Relaxed point defects in BaWS4 (P21/c)

Each is one defect in a periodic cell, named by the atoms that it adds and removes. Nearby atoms may have rearranged, and its site needn't be the most stable one. Unless it was free, the lattice is the bulk crystal's, which may come from another functional.

One W vacancy (Ba12S48W11), relaxed in r2SCAN:
71
Lattice="6.7755 -9.3326 0.3431 13.3759 -9.3326 -10.1162 20.5018 -9.3326 11.8319" pbc="T T T"
S 18.089 -14.604 -8.843
S 12.245 -8.715 -7.288
Ba 18.054 -12.154 -6.602
S 15.638 -10.052 -5.617
S 17.332 -15.282 -5.44
W 18.895 -16.811 -5.133
S 20.806 -15.797 -4.8
S 12.937 -11.961 -4.239
W 14.925 -11.127 -3.86
S 19.697 -12.126 -3.823
S 11.552 -8.659 -3.741
S 16.318 -12.779 -3.421
W 28.403 -20.458 -3.236
S 29.951 -22.006 -2.977
S 25.041 -17.987 -3.031
Ba 9.073 -6.731 -2.968
S 5.306 -5.154 -2.291
Ba 22.689 -15.919 -2.118
S 14.866 -9.829 -2.091
S 18.665 -14.494 -1.543
Ba 11.251 -11.253 -1.494
S 28.353 -19.201 -1.438
Ba 18.113 -11.122 -1.2
S 32.485 -23.916 -0.816
Ba 31.614 -20.586 -0.524
W 5.399 -6.366 -0.467
S 10.644 -8.125 -0.393
S 7.473 -7.016 -0.16
S 22.379 -13.299 -0.031
W 18.762 -15.742 0.252
S 24.199 -17.439 0.399
S 20.809 -16.464 0.554
S 31.145 -17.419 0.652
W 25.699 -15.827 0.654
S 27.683 -16.711 0.942
S 13.057 -11.328 1.235
S 14.814 -12.358 1.402
S 9.791 -10.656 1.443
S 16.301 -10.915 1.533
S 19.807 -11.343 1.553
W 21.804 -12.218 1.77
S 18.028 -14.622 1.972
S 33.403 -20.605 2.23
S 30.068 -19.946 2.416
S 25.104 -14.681 2.391
W 35.361 -21.552 2.503
Ba 9.053 -7.458 2.636
S 7.958 -4.01 2.87
Ba 22.601 -16.88 3.248
S 21.849 -13.518 3.529
S 12.286 -8.721 3.506
Ba 29.594 -16.792 3.555
Ba 17.803 -12.125 4.106
S 25.597 -18.22 4.185
S 35.313 -22.834 4.278
Ba 31.624 -21.461 4.88
S 10.718 -5.931 5.042
S 15.514 -10.002 5.084
W 12.238 -7.501 5.324
S 24.249 -15.307 5.699
S 29.316 -19.295 5.788
W 25.691 -16.947 5.967
S 20.96 -15.883 5.965
S 27.7 -16.099 6.194
S 19.901 -12.004 6.782
W 21.857 -11.115 7.166
S 23.324 -12.726 7.491
S 25.1 -18.041 7.756
Ba 22.786 -15.908 8.673
S 28.542 -19.224 9.339
S 22.526 -13.327 10.826
